Relaxed point defects in La4As2O4S5 (P1)

Each is one defect in a periodic cell, named by the atoms that it adds and removes. Nearby atoms may have rearranged, and its site needn't be the most stable one. Unless it was free, the lattice is the bulk crystal's, which may come from another functional.

One O vacancy (As8La16O15S20, charge +2), loosely relaxed in r2SCAN:
59
Lattice="-1.6694 -6.3587 -9.1568 6.4084 1.9158 -9.2059 8.6785 -8.3199 -0.3265" pbc="T T T"
S 11.021 -10.666 -17.182
S 7.377 -6.722 -16.947
As 12.115 -10.262 -15.276
As 7.965 -10.398 -15.154
As 6.834 -5.462 -15.18
S 4.359 -4.019 -14.898
S 10.901 -10.473 -13.382
S 6.753 -10.344 -13.255
S 2.655 -6.496 -13.185
S 6.957 -6.505 -13.219
S 11.248 -6.537 -13.199
S 6.514 -2.192 -13.122
La 13.169 -8.657 -12.085
La 9.066 -12.681 -11.913
La 8.963 -8.425 -11.815
La 4.759 -8.392 -11.749
La 4.588 -4.362 -11.724
La 8.769 -4.332 -11.748
O 6.873 -12.824 -10.659
O 9.039 -10.57 -10.749
O 11.185 -8.323 -10.651
O 4.858 -10.512 -10.64
O 6.898 -8.454 -10.58
O 10.991 -4.421 -10.593
O 8.761 -2.24 -10.563
O 2.719 -8.423 -10.471
O 4.709 -6.376 -10.467
O 8.866 -6.394 -10.493
O 2.524 -4.33 -10.46
O 6.719 -4.328 -10.527
O 4.566 -2.262 -10.543
O 6.508 -0.085 -10.435
O 0.553 -6.388 -10.341
La 6.991 -10.591 -9.494
La 2.8 -10.542 -9.358
La 6.752 -6.412 -9.322
La 6.66 -2.261 -9.335
La 2.498 -2.24 -9.281
La 2.658 -6.381 -9.225
La 10.756 -6.425 -9.231
La -1.328 -6.456 -8.997
S 8.574 -4.201 -7.966
S 9.282 -8.849 -7.933
S 5.229 -8.788 -7.764
S 0.277 -4.207 -7.754
S 4.392 -4.118 -7.836
S 4.806 -0.223 -7.782
As 8.398 -7.818 -6.143
As 4.579 -7.552 -6.037
S 10.139 -6.253 -5.951
As 4.194 0.963 -5.98
S 6.333 -5.951 -5.923
As 5.482 -3.826 -5.914
S 2.25 -5.947 -5.767
As 1.321 -3.858 -5.801
S 8.807 -8.659 -4.129
S 4.304 -4.025 -3.989
La 6.507 -6.06 -2.771
La 2.275 -2.079 -2.478

One S vacancy (As8La16O16S19, charge +2), loosely relaxed in r2SCAN:
59
Lattice="-1.6694 -6.3587 -9.1568 6.4084 1.9158 -9.2059 8.6785 -8.3199 -0.3265" pbc="T T T"
S 11.13 -10.518 -17.153
S 7.337 -6.847 -16.95
As 12.177 -10.105 -15.197
As 6.501 -5.772 -15.197
As 2.513 -5.129 -15.014
S 4.479 -3.851 -14.86
S 7.079 -10.71 -13.454
S 11.086 -6.551 -13.369
S 10.953 -10.432 -13.326
S 6.859 -6.682 -13.201
S 2.602 -6.306 -13.1
S 6.506 -1.966 -13.069
La 9.098 -12.582 -11.787
La 8.961 -8.455 -11.824
La 13.106 -8.428 -11.827
La 8.747 -4.319 -11.816
La 4.726 -8.37 -11.738
La 4.543 -4.238 -11.655
O 4.853 -10.492 -10.679
O 10.9 -4.293 -10.734
O 6.999 -12.581 -10.613
O 9.048 -10.489 -10.604
O 6.879 -8.432 -10.583
O 11.031 -8.427 -10.564
O 8.882 -6.38 -10.582
O 13.068 -6.341 -10.631
O 6.72 -4.288 -10.572
O 8.743 -2.214 -10.61
O 2.667 -8.387 -10.543
O 4.675 -6.333 -10.479
O 4.545 -2.194 -10.372
O 0.498 -6.324 -10.269
O 2.542 -4.268 -10.305
O 6.564 -0.094 -10.341
La 6.874 -10.529 -9.475
La 11.004 -6.315 -9.49
La 2.776 -10.531 -9.413
La 6.771 -6.332 -9.41
La 6.705 -2.223 -9.316
La 2.626 -6.416 -9.207
La 2.496 -2.228 -9.153
La -1.62 -6.315 -9.063
S 8.752 -4.212 -7.962
S 4.928 -8.671 -7.904
S 4.613 -4.233 -7.775
S 0.241 -3.817 -7.618
S 4.656 -0.156 -7.558
S 10.01 -7.074 -6.617
As 4.58 -7.401 -6.115
S 6.681 -6.352 -6.15
As 9.932 -4.635 -6.145
As 8.175 -8.165 -6.045
As 5.794 -3.92 -5.959
S 1.867 -6.143 -5.81
As 1.353 -3.922 -5.71
S 4.54 -4.132 -4.197
S 8.633 -8.337 -3.933
La 6.579 -6.235 -2.696
La 2.176 -1.985 -2.416

One S vacancy (As8La16O16S19, charge -2), loosely relaxed in r2SCAN:
59
Lattice="-1.6694 -6.3587 -9.1568 6.4084 1.9158 -9.2059 8.6785 -8.3199 -0.3265" pbc="T T T"
S 11.334 -10.811 -17.216
S 6.723 -6.572 -16.808
As 12.442 -10.928 -15.176
As 8.309 -10.484 -15.245
As 3.34 -5.413 -14.97
As 6.01 -5.341 -15.019
S 11.081 -10.56 -13.386
S 7.02 -10.543 -13.414
S 10.902 -6.532 -13.368
S 6.544 -6.446 -13.124
S 6.47 -2.228 -13.076
S 2.752 -6.316 -12.878
La 13.105 -8.513 -12.039
La 9.137 -12.63 -11.941
La 8.876 -8.448 -11.87
La 8.702 -4.309 -11.782
La 4.669 -8.348 -11.531
La 4.574 -4.387 -11.498
O 13.04 -6.376 -10.896
O 7.003 -12.628 -10.791
O 11.006 -8.449 -10.841
O 9.033 -10.532 -10.739
O 10.899 -4.33 -10.673
O 4.833 -10.557 -10.593
O 6.865 -8.457 -10.58
O 8.858 -6.398 -10.619
O 6.59 -0.144 -10.593
O 4.547 -2.246 -10.531
O 8.753 -2.237 -10.521
O 0.508 -6.36 -10.37
O 6.736 -4.349 -10.405
O 2.497 -4.313 -10.275
O 2.646 -8.437 -10.237
O 4.687 -6.401 -10.153
La 6.986 -10.634 -9.487
La 11.052 -6.47 -9.513
La 6.876 -6.456 -9.261
La 6.594 -2.17 -9.304
La 2.477 -2.158 -9.236
La 2.467 -6.323 -9.03
S 4.531 -0.2 -8.106
S 9.188 -8.683 -8.036
S 8.742 -4.271 -7.94
S 4.375 -4.002 -7.786
S 5.312 -8.982 -7.65
S 0.19 -4.242 -7.712
As 4.341 -7.6 -6.214
As 8.804 -7.422 -6.231
S 10.812 -6.303 -6.104
S 6.135 -6.072 -5.932
As 5.52 -3.874 -5.901
As 1.307 -3.868 -5.754
S 2.242 -5.862 -5.733
S 8.884 -8.551 -4.315
S 4.373 -3.876 -3.963
La 6.517 -6.219 -2.744
La 2.285 -2.056 -2.436
La 8.687 -8.372 -0.452
La 4.455 -4.276 -0.18

One S vacancy (As8La16O16S19, charge +1, atomic moments summing to 0.5 μB), loosely relaxed in r2SCAN:
59
Lattice="-1.6694 -6.3587 -9.1568 6.4084 1.9158 -9.2059 8.6785 -8.3199 -0.3265" pbc="T T T"
S 11.132 -10.497 -17.146
S 7.336 -6.837 -16.949
As 12.189 -10.098 -15.194
As 6.512 -5.741 -15.202
As 2.463 -5.102 -15.002
S 4.456 -3.852 -14.867
S 7.109 -10.664 -13.426
S 11.078 -6.537 -13.363
S 10.958 -10.425 -13.332
S 6.856 -6.649 -13.195
S 2.56 -6.289 -13.097
S 6.521 -1.992 -13.076
La 9.092 -12.593 -11.797
La 8.959 -8.442 -11.806
La 13.114 -8.418 -11.836
La 8.76 -4.306 -11.796
La 4.721 -8.375 -11.748
La 4.547 -4.244 -11.664
O 4.861 -10.485 -10.677
O 10.908 -4.288 -10.719
O 7.001 -12.579 -10.628
O 9.049 -10.493 -10.606
O 6.877 -8.423 -10.579
O 11.036 -8.43 -10.576
O 8.88 -6.371 -10.566
O 13.083 -6.337 -10.646
O 6.712 -4.282 -10.559
O 8.729 -2.211 -10.579
O 2.676 -8.381 -10.527
O 4.68 -6.333 -10.49
O 4.539 -2.192 -10.39
O 0.497 -6.329 -10.27
O 2.538 -4.261 -10.328
O 6.561 -0.108 -10.32
La 6.879 -10.525 -9.48
La 11.017 -6.318 -9.51
La 2.781 -10.528 -9.422
La 6.767 -6.323 -9.376
La 6.68 -2.234 -9.282
La 2.638 -6.403 -9.207
La 2.499 -2.231 -9.154
La -1.618 -6.313 -9.066
S 8.752 -4.182 -7.965
S 4.952 -8.613 -7.894
S 4.572 -4.231 -7.806
S 0.228 -3.896 -7.646
S 4.599 -0.093 -7.572
S 9.948 -7.128 -6.678
As 8.223 -8.396 -6.099
As 4.655 -7.32 -6.094
As 9.911 -4.689 -6.147
S 6.727 -6.317 -6.043
As 5.775 -3.944 -5.953
S 1.897 -6.151 -5.81
As 1.356 -3.933 -5.737
S 4.496 -4.127 -4.147
S 8.674 -8.395 -3.953
La 6.578 -6.233 -2.737
La 2.179 -1.991 -2.415

One S vacancy (As8La16O16S19, charge -1, atomic moments summing to 0.6 μB), loosely relaxed in r2SCAN:
59
Lattice="-1.6694 -6.3587 -9.1568 6.4084 1.9158 -9.2059 8.6785 -8.3199 -0.3265" pbc="T T T"
S 11.299 -10.753 -17.247
S 6.852 -6.587 -16.82
As 12.444 -10.829 -15.288
As 8.29 -10.451 -15.234
As 6.177 -5.354 -15.059
As 3.502 -5.505 -14.995
S 11.159 -10.585 -13.427
S 6.998 -10.545 -13.408
S 10.913 -6.562 -13.339
S 6.607 -6.416 -13.134
S 6.447 -2.201 -13.083
S 2.7 -6.41 -13.014
La 9.116 -12.639 -11.974
La 13.102 -8.504 -12.027
La 8.885 -8.446 -11.866
La 8.705 -4.308 -11.775
La 4.666 -8.364 -11.594
La 4.566 -4.351 -11.499
O 7.006 -12.632 -10.786
O 9.039 -10.542 -10.756
O 11.033 -8.46 -10.77
O 13.043 -6.402 -10.824
O 10.889 -4.339 -10.664
O 4.833 -10.549 -10.622
O 6.857 -8.455 -10.602
O 8.849 -6.4 -10.608
O 8.736 -2.235 -10.514
O 6.555 -0.138 -10.514
O 0.503 -6.36 -10.391
O 6.711 -4.331 -10.408
O 4.536 -2.212 -10.441
O 2.644 -8.436 -10.284
O 2.496 -4.315 -10.33
O 4.666 -6.39 -10.227
La 6.972 -10.62 -9.504
La 11.008 -6.443 -9.493
La 2.785 -10.612 -9.341
La 6.843 -6.463 -9.281
La 6.625 -2.198 -9.283
La 2.426 -2.193 -9.226
La 2.481 -6.343 -9.074
S 9.181 -8.663 -8.02
S 8.729 -4.285 -7.929
S 4.359 -4.012 -7.782
S 4.57 -0.145 -7.804
S 5.255 -8.958 -7.696
S 0.215 -4.222 -7.728
As 4.319 -7.643 -6.192
As 8.812 -7.393 -6.217
S 10.813 -6.264 -6.07
S 6.101 -6.109 -5.937
As 5.502 -3.907 -5.885
As 1.301 -3.864 -5.755
S 2.19 -5.883 -5.728
S 8.867 -8.519 -4.291
S 4.334 -3.93 -3.962
La 6.51 -6.241 -2.731
La 2.251 -2.065 -2.447
La 8.709 -8.337 -0.437

One La vacancy (As8La15O16S20, charge -3), loosely relaxed in r2SCAN:
59
Lattice="-1.6694 -6.3587 -9.1568 6.4084 1.9158 -9.2059 8.6785 -8.3199 -0.3265" pbc="T T T"
La 4.757 -4.433 -18.281
S 11.013 -10.572 -17.187
S 8.151 -7.022 -16.409
As 6.838 -5.592 -15.369
As 12.157 -10.305 -15.284
As 8.06 -10.356 -15.166
S 4.221 -4.134 -14.914
S 6.706 -10.375 -13.387
S 10.949 -10.384 -13.384
S 10.891 -6.469 -13.354
S 2.475 -6.472 -13.157
S 6.715 -6.326 -13.24
S 6.44 -2.037 -13.172
La 8.892 -8.425 -11.859
La 9.105 -12.563 -11.822
La 12.976 -8.504 -11.827
La 4.68 -8.382 -11.762
La 8.687 -4.309 -11.831
La 4.487 -4.287 -11.694
O 8.777 -10.495 -10.906
O 10.936 -8.199 -10.823
O 6.945 -12.667 -10.655
O 4.812 -10.517 -10.703
O 10.847 -4.339 -10.693
O 4.711 -2.26 -10.655
O 6.796 -8.386 -10.61
O 8.779 -6.343 -10.556
O 2.507 -4.56 -10.589
O 6.681 -4.368 -10.561
O 8.688 -2.22 -10.585
O 2.643 -8.399 -10.469
O 13.028 -6.413 -10.536
O 4.667 -6.416 -10.424
O 6.519 -0.12 -10.304
O 0.434 -6.414 -10.217
La 6.981 -10.541 -9.543
La 10.854 -6.419 -9.438
La 6.56 -2.318 -9.373
La 6.734 -6.395 -9.334
La 2.583 -6.315 -9.2
S 8.645 -4.274 -7.954
S 4.419 -4.136 -7.866
S 9.68 -8.883 -7.8
S 0.015 -4.205 -7.702
S 5.591 -8.872 -7.576
S 6.047 -0.772 -6.867
As 8.768 -7.572 -6.307
As 4.499 -7.518 -6.213
As 4.382 0.473 -6.143
S 10.573 -6.136 -5.877
As 5.484 -3.919 -5.93
As 1.225 -3.79 -5.884
S 6.238 -6.054 -5.776
S 2.129 -5.877 -5.786
S 8.71 -8.44 -4.183
S 4.177 -3.92 -4.05
La 6.525 -6.301 -2.655
La 2.119 -2.009 -2.424
La 4.417 -4.194 -0.313

One As vacancy (As7La16O16S20, charge -3), loosely relaxed in r2SCAN:
59
Lattice="-1.6694 -6.3587 -9.1568 6.4084 1.9158 -9.2059 8.6785 -8.3199 -0.3265" pbc="T T T"
S 11.029 -10.557 -17.12
S 7.53 -6.899 -16.84
As 6.688 -5.554 -15.312
As 12.138 -10.225 -15.214
As 8.155 -10.41 -15.146
S 4.256 -4.031 -14.824
S 10.96 -10.368 -13.318
S 6.805 -10.304 -13.267
S 6.771 -6.456 -13.278
S 11.057 -6.543 -13.348
S 2.512 -6.452 -13.129
S 6.469 -2.077 -13.133
La 8.98 -12.681 -11.97
La 4.734 -8.434 -11.783
La 8.933 -8.44 -11.792
La 13.152 -8.402 -11.847
La 8.771 -4.316 -11.813
La 4.539 -4.303 -11.639
O 9.056 -10.599 -10.825
O 6.811 -8.396 -10.681
O 11.085 -8.443 -10.702
O 8.868 -6.331 -10.665
O 10.892 -4.347 -10.65
O 8.736 -2.237 -10.654
O 4.851 -10.498 -10.614
O 2.666 -8.424 -10.556
O 6.717 -4.34 -10.587
O 7.005 -12.579 -10.537
O 4.682 -6.386 -10.508
O 12.99 -6.395 -10.447
O 2.512 -4.329 -10.393
O 4.546 -2.252 -10.436
O 0.529 -6.387 -10.237
O 6.601 -0.225 -10.244
La 11.059 -10.52 -9.56
La 7.004 -10.467 -9.453
La 2.652 -6.432 -9.257
La 6.849 -6.449 -9.333
La 10.848 -6.429 -9.327
La 6.688 -2.339 -9.302
La -1.625 -6.37 -9.143
S 9.027 -8.583 -8.305
S 8.702 -4.202 -8.009
S 5.007 -8.681 -7.869
S 4.627 -4.39 -7.858
S 0.163 -4.139 -7.691
S 4.928 -0.548 -7.522
As 4.714 -7.356 -6.091
S 6.769 -6.327 -5.952
As 5.901 -4.167 -6.009
As 4.089 0.882 -6.004
S 10.182 -6.174 -5.863
S 2.083 -5.997 -5.811
As 1.289 -3.852 -5.803
S 4.568 -4.222 -4.187
S 8.657 -8.413 -3.738
La 6.614 -6.319 -2.633
La 2.094 -1.972 -2.433
La 4.449 -4.201 -0.29

One As vacancy (As7La16O16S20, charge -2, atomic moments summing to 0.7 μB), loosely relaxed in r2SCAN:
59
Lattice="-1.6694 -6.3587 -9.1568 6.4084 1.9158 -9.2059 8.6785 -8.3199 -0.3265" pbc="T T T"
La 4.743 -4.405 -18.256
S 11.077 -10.588 -17.12
S 7.534 -7.042 -16.776
As 6.625 -5.664 -15.322
As 12.18 -10.166 -15.204
S 4.435 -3.916 -14.84
S 11.088 -6.585 -13.404
S 10.977 -10.459 -13.335
S 6.887 -10.424 -13.32
S 6.753 -6.486 -13.266
S 2.565 -6.373 -13.107
S 6.549 -2.021 -13.104
La 8.941 -8.46 -11.852
La 13.178 -8.415 -11.866
La 9.036 -12.7 -11.841
La 4.713 -8.417 -11.795
La 8.759 -4.293 -11.836
La 4.55 -4.283 -11.611
O 9.067 -10.584 -10.809
O 6.809 -8.414 -10.762
O 11.103 -8.44 -10.769
O 8.868 -6.332 -10.754
O 10.901 -4.34 -10.695
O 4.852 -10.501 -10.65
O 13.044 -6.379 -10.579
O 6.732 -4.309 -10.552
O 8.734 -2.235 -10.586
O 6.998 -12.594 -10.529
O 2.673 -8.417 -10.541
O 4.692 -6.38 -10.5
O 4.572 -2.212 -10.403
O 2.544 -4.323 -10.328
O 0.525 -6.396 -10.156
O 6.575 -0.162 -10.234
La 11.052 -10.479 -9.531
La 7.001 -10.443 -9.469
La 6.89 -6.477 -9.368
La 10.882 -6.461 -9.443
La 6.69 -2.322 -9.288
La 2.684 -6.43 -9.204
S 8.989 -8.52 -8.367
S 8.77 -4.365 -7.974
S 5 -8.672 -7.919
S 4.56 -4.263 -7.841
S 0.165 -4.058 -7.697
S 4.534 -0.17 -7.573
As 4.67 -7.376 -6.124
S 6.685 -6.285 -5.989
As 9.871 -4.444 -5.974
As 5.815 -4.122 -6.002
S 1.999 -6.057 -5.845
As 1.317 -3.876 -5.816
As 4.053 1.193 -5.837
S 10.057 -6.66 -5.633
S 4.511 -4.184 -4.173
S 8.734 -8.346 -3.908
La 6.618 -6.284 -2.671
La 2.137 -1.967 -2.369
La 4.479 -4.225 -0.286

One interstitial O atom (As8La16O17S20, charge -2), loosely relaxed in r2SCAN:
61
Lattice="-1.6694 -6.3587 -9.1568 6.4084 1.9158 -9.2059 8.6785 -8.3199 -0.3265" pbc="T T T"
S 11.123 -10.576 -17.259
S 7.887 -7.148 -16.431
As 12.242 -10.273 -15.294
As 6.541 -5.818 -15.323
As 8.267 -10.378 -15.248
S 4.361 -4.017 -14.973
S 6.946 -10.511 -13.428
S 11.031 -10.385 -13.365
S 10.907 -6.632 -13.344
S 6.698 -6.355 -13.143
S 6.432 -1.969 -13.057
S 2.413 -6.388 -12.781
La 9.105 -12.613 -11.879
La 8.851 -8.404 -11.911
La 13.097 -8.406 -11.88
La 4.574 -8.305 -11.776
La 8.674 -4.273 -11.828
La 4.461 -4.268 -11.684
O 4.804 -10.503 -10.758
O 10.959 -8.386 -10.761
O 6.959 -12.592 -10.7
O 8.988 -10.459 -10.732
O 6.779 -8.392 -10.674
O 13.015 -6.352 -10.663
O 10.847 -4.334 -10.737
O 8.797 -6.353 -10.636
O 8.683 -2.211 -10.567
O 6.651 -4.3 -10.528
O 2.618 -8.417 -10.378
O 4.629 -6.326 -10.4
O 4.5 -2.154 -10.437
O 2.481 -4.223 -10.327
O 6.508 -0.065 -10.234
O 0.422 -6.319 -10.135
La 6.882 -10.49 -9.554
La 11.076 -10.394 -9.492
La 6.978 -14.531 -9.397
La 6.756 -6.418 -9.363
La 10.896 -6.424 -9.441
La 6.612 -2.257 -9.328
La 2.581 -6.327 -9.192
O 12.313 -8.433 -8.285
S 8.713 -4.339 -7.955
S 5.018 -8.816 -7.918
S 8.931 -8.481 -7.93
S 4.382 -4.06 -7.814
S 0.157 -3.941 -7.712
S 6.169 -1.085 -6.493
As 4.344 0.26 -6.376
As 4.183 -7.683 -6.18
As 8.778 -7.189 -6.095
S 6.036 -6.329 -5.984
S 10.851 -6.177 -6.008
As 5.57 -4.058 -5.93
S 1.985 -5.871 -5.8
As 1.252 -3.766 -5.76
S 8.782 -8.382 -4.175
S 4.307 -3.967 -4.071
La 6.476 -6.241 -2.73
La 2.174 -1.949 -2.372
La 4.437 -4.202 -0.277

One interstitial S atom (As8La16O16S21, charge -2), loosely relaxed in r2SCAN:
61
Lattice="-1.6694 -6.3587 -9.1568 6.4084 1.9158 -9.2059 8.6785 -8.3199 -0.3265" pbc="T T T"
S 11.008 -10.448 -17.112
S 7.337 -7.058 -16.901
As 6.471 -5.81 -15.277
As 8.037 -10.383 -15.169
As 12.146 -10.22 -15.202
S 4.252 -4.005 -14.89
S 6.831 -10.368 -13.268
S 10.936 -10.35 -13.303
S 11.087 -6.491 -13.338
S 6.756 -6.603 -13.216
S 6.553 -2.037 -13.165
S 2.751 -6.369 -12.946
La 8.75 -4.28 -11.893
La 9.058 -12.591 -11.799
La 4.72 -8.392 -11.766
La 8.942 -8.406 -11.798
La 13.137 -8.387 -11.819
La 4.531 -4.242 -11.653
O 9.053 -10.507 -10.715
O 6.81 -8.391 -10.677
O 8.869 -6.278 -10.717
O 10.885 -4.297 -10.678
O 8.752 -2.212 -10.692
O 4.844 -10.477 -10.615
O 11.095 -8.395 -10.637
O 6.719 -4.291 -10.63
O 7.006 -12.53 -10.496
O 2.667 -8.391 -10.513
O 13.03 -6.356 -10.46
O 4.667 -6.329 -10.475
O 4.53 -2.187 -10.43
O 2.521 -4.255 -10.324
O 6.587 -0.152 -10.314
O 0.539 -6.338 -10.196
La 6.922 -10.444 -9.435
La 6.782 -6.363 -9.393
La 10.884 -6.298 -9.426
La 6.726 -2.272 -9.354
La 2.647 -6.413 -9.196
La -1.597 -6.353 -9.087
La 2.444 -2.157 -9.133
S 8.902 -8.343 -8.459
S 8.658 -4.262 -8.004
S 4.929 -8.533 -7.839
S 4.581 -4.312 -7.836
S 0.2 -3.995 -7.668
S 5.106 -0.589 -7.495
As 9.004 -8.105 -6.075
As 4.681 -7.221 -6.035
As 5.821 -4.016 -5.996
S 1.877 -6.348 -5.927
S 6.732 -6.178 -5.949
S 10.443 -6.159 -5.943
As 4.095 0.608 -5.927
As 1.416 -4.017 -5.813
S 2.043 -1.269 -5.708
S 4.517 -4.163 -4.17
S 8.688 -8.253 -3.603
La 6.603 -6.248 -2.624
La 2.164 -1.921 -2.498
La 4.421 -4.149 -0.292

One interstitial S atom (As8La16O16S21, charge -1, atomic moments summing to 0.7 μB), loosely relaxed in r2SCAN:
61
Lattice="-1.6694 -6.3587 -9.1568 6.4084 1.9158 -9.2059 8.6785 -8.3199 -0.3265" pbc="T T T"
S 11.059 -10.453 -17.134
S 7.289 -6.992 -16.961
As 8.036 -10.29 -15.167
As 12.154 -10.196 -15.201
As 6.445 -5.845 -15.248
S 4.313 -3.978 -14.875
S 6.843 -10.393 -13.26
S 10.955 -10.329 -13.292
S 11.043 -6.481 -13.315
S 6.781 -6.645 -13.191
S 6.548 -2.055 -13.163
S 2.787 -6.35 -12.965
La 8.741 -4.312 -11.866
La 9.065 -12.558 -11.819
La 4.726 -8.393 -11.751
La 8.926 -8.407 -11.787
La 13.081 -8.406 -11.806
La 4.534 -4.242 -11.64
O 9.039 -10.494 -10.662
O 10.875 -4.308 -10.659
O 8.746 -2.215 -10.692
O 7.002 -12.571 -10.586
O 4.832 -10.489 -10.618
O 6.826 -8.412 -10.614
O 8.863 -6.315 -10.64
O 6.713 -4.292 -10.612
O 2.654 -8.396 -10.525
O 11.047 -8.396 -10.544
O 13.044 -6.362 -10.522
O 4.65 -6.332 -10.464
O 4.511 -2.181 -10.41
O 6.574 -0.117 -10.396
O 0.5 -6.33 -10.305
O 2.504 -4.248 -10.326
La 6.888 -10.494 -9.438
La 6.742 -6.348 -9.357
La 10.892 -6.291 -9.41
La 6.722 -2.252 -9.371
La 2.61 -6.415 -9.219
La -1.59 -6.355 -9.102
La 2.447 -2.189 -9.105
S 8.74 -8.336 -8.246
S 8.648 -4.246 -7.978
S 4.884 -8.536 -7.827
S 4.571 -4.315 -7.833
S 0.203 -4.042 -7.694
S 5.167 -0.527 -7.511
As 9.314 -8.075 -6.062
As 4.639 -7.22 -6.027
S 10.604 -6.022 -5.97
As 5.804 -4.041 -5.983
S 1.853 -6.379 -5.911
S 6.711 -6.192 -5.931
As 4.216 0.7 -5.932
As 1.394 -4.083 -5.815
S 2.15 -1.351 -5.756
S 4.497 -4.166 -4.156
S 8.597 -8.301 -3.852
La 6.557 -6.234 -2.656
La 2.184 -1.959 -2.532
La 4.411 -4.148 -0.278

One interstitial S atom (As8La16O16S21, charge -3, atomic moments summing to 0.5 μB), loosely relaxed in r2SCAN:
61
Lattice="-1.6694 -6.3587 -9.1568 6.4084 1.9158 -9.2059 8.6785 -8.3199 -0.3265" pbc="T T T"
S 11.085 -10.36 -17.13
S 7.203 -6.97 -17.021
As 6.491 -5.775 -15.271
As 8.155 -10.254 -15.154
As 12.203 -10.227 -15.196
S 4.109 -4.067 -14.887
S 10.996 -10.255 -13.286
S 11.087 -6.425 -13.31
S 6.874 -10.31 -13.232
S 6.734 -6.601 -13.196
S 6.637 -2.151 -13.2
S 2.692 -6.406 -12.954
La 9.04 -12.55 -11.895
La 8.762 -4.283 -11.865
La 8.933 -8.378 -11.781
La 13.123 -8.342 -11.819
La 4.737 -8.39 -11.735
La 4.539 -4.248 -11.659
O 9.062 -10.49 -10.712
O 8.752 -2.198 -10.698
O 4.861 -10.459 -10.579
O 6.82 -8.37 -10.622
O 11.077 -8.363 -10.605
O 8.877 -6.279 -10.649
O 6.722 -4.288 -10.623
O 10.894 -4.278 -10.649
O 7.032 -12.53 -10.528
O 2.661 -8.376 -10.511
O 4.668 -6.311 -10.469
O 13.042 -6.326 -10.454
O 4.532 -2.177 -10.453
O 2.525 -4.239 -10.368
O 6.576 -0.129 -10.351
O 0.518 -6.309 -10.27
La 2.738 -10.482 -9.426
La 6.96 -10.44 -9.404
La 6.706 -2.257 -9.357
La 6.796 -6.34 -9.34
La 10.894 -6.271 -9.35
La 2.619 -6.374 -9.224
La -1.573 -6.342 -9.098
La 2.449 -2.149 -9.147
S 8.902 -8.347 -8.346
S 8.705 -4.164 -8.001
S 4.887 -8.465 -7.812
S 4.649 -4.308 -7.835
S 0.322 -4.067 -7.68
S 4.956 -0.504 -7.59
As 8.512 -9.002 -6.104
As 4.721 -7.134 -6.006
S 6.845 -6.205 -5.957
As 5.923 -4.045 -5.991
S 1.972 -6.501 -5.944
S 10.451 -5.981 -5.946
As 3.924 0.62 -5.912
As 1.562 -4.045 -5.812
S 1.932 -1.479 -5.682
S 4.6 -4.173 -4.167
S 8.664 -8.241 -3.737
La 6.613 -6.223 -2.617
La 2.151 -1.923 -2.514

One interstitial La atom (As8La17O16S20, charge +3), loosely relaxed in r2SCAN:
61
Lattice="-1.6694 -6.3587 -9.1568 6.4084 1.9158 -9.2059 8.6785 -8.3199 -0.3265" pbc="T T T"
S 7.351 -6.809 -17.003
S 10.152 -10.709 -16.6
As 11.906 -10.343 -15.265
As 7.156 -9.155 -15.188
As 6.761 -5.558 -15.227
S 4.163 -4.076 -15.121
S 7.133 -10.643 -13.356
S 11.151 -6.765 -13.434
S 10.98 -10.679 -13.275
S 7.029 -6.619 -13.268
S 6.589 -2.191 -13.22
S 2.745 -6.496 -13.123
La 13.261 -8.588 -11.965
La 9.069 -8.529 -11.874
La 8.859 -4.389 -11.851
La 4.85 -8.5 -11.82
La 4.67 -4.385 -11.682
La 9.274 -12.709 -11.644
O 11.202 -8.554 -10.75
O 13.242 -6.465 -10.793
O 11.044 -4.403 -10.751
O 6.988 -8.513 -10.662
O 7.106 -12.68 -10.609
O 4.987 -10.627 -10.624
O 9.166 -10.574 -10.641
O 2.807 -8.508 -10.563
O 8.999 -6.448 -10.63
O 6.808 -4.403 -10.594
O 8.833 -2.328 -10.61
O 4.809 -6.47 -10.538
O 4.644 -2.291 -10.463
O 6.66 -0.242 -10.456
O 0.63 -6.487 -10.319
O 2.678 -4.401 -10.305
La 11.178 -6.484 -9.698
La 7.076 -10.553 -9.507
La 6.899 -6.475 -9.433
La 6.744 -2.354 -9.333
La -1.459 -6.524 -9.168
La 2.796 -6.546 -9.221
La 2.603 -2.285 -9.165
S 4.975 -8.837 -7.907
S 9.339 -8.426 -7.908
S 8.658 -4.239 -7.85
S 4.611 -4.301 -7.847
S 0.23 -4.196 -7.705
S 4.542 -0.205 -7.744
As 8.121 -8.978 -6.089
As 4.827 -7.545 -6.113
La 9.904 -6.068 -6.096
S 7.088 -6.941 -6.026
S 6.628 -2.236 -5.952
S 2.243 -6.181 -5.87
As 5.706 -4.353 -5.919
As 1.44 -4.01 -5.864
As 4.034 0.892 -5.867
S 9.353 -8.398 -4.31
S 4.439 -4.156 -4.095
La 6.699 -6.289 -2.727
La 2.35 -2.163 -2.496
La 4.537 -4.266 -0.317
